Relaxed point defects in Cu2ZnSnSeTe3 (P1)

Each is one defect in a periodic cell, named by the atoms that it adds and removes. Nearby atoms may have rearranged, and its site needn't be the most stable one. Unless it was free, the lattice is the bulk crystal's, which may come from another functional.

Cu in place of one Se atom (Cu13Se5Sn6Te18Zn6, charge -3), relaxed in r2SCAN:
48
Lattice="-9.0264 3.0379 6.0027 -9.0371 3.0161 -6.007 0.0216 -12.0431 -0.021" pbc="T T T"
Cu -9.001 -2.891 -5.986
Se -7.568 -1.554 -4.53
Te -10.478 -4.373 -4.442
Te -9.811 2.153 -4.261
Cu -8.051 -7.851 -4.126
Zn -5.988 -3.018 -3.191
Zn -12.301 -2.871 -3.061
Cu -8.822 0.001 -3.145
Zn -11.967 3.143 -3.107
Zn -6.192 -9.033 -2.983
Cu -9.259 -5.982 -2.929
Te -7.4 -4.795 -1.808
Te -10.635 -1.244 -1.799
Te -4.587 -7.413 -1.692
Te -13.343 1.341 -1.689
Te -4.558 -1.489 -1.575
Te -13.496 -4.59 -1.493
Te -10.708 -7.329 -1.393
Te -7.366 1.24 -1.397
Cu -5.998 -6.044 -0.074
Sn -9.002 -3.002 -0.136
Sn -15.031 2.956 -0.071
Sn -3.035 -9.064 -0.048
Cu -11.92 0.027 0.018
Sn -9.09 2.918 0.058
Cu -12 -5.802 0.193
Sn -15.552 -3.452 0.24
Cu -5.817 -0.069 0.15
Sn -3.002 -2.923 0.431
Te -13.516 -1.565 1.345
Te -7.381 -7.46 1.549
Se -4.816 -4.703 1.495
Se -10.575 -4.436 1.541
Se -10.663 1.402 1.546
Se -4.523 1.437 1.53
Te -13.466 -7.408 1.601
Te -7.373 -1.424 1.677
Cu -5.775 -9.05 2.871
Zn -9.032 -5.782 2.873
Cu -11.979 -2.948 2.882
Cu -12.002 2.905 2.918
Cu -5.934 -3.141 2.98
Zn -9.131 0.051 3.004
Te -10.436 -7.571 4.25
Te -7.485 1.695 4.333
Te -7.569 -4.386 4.524
Te -10.566 -1.524 4.503
Cu -8.779 -8.748 5.712
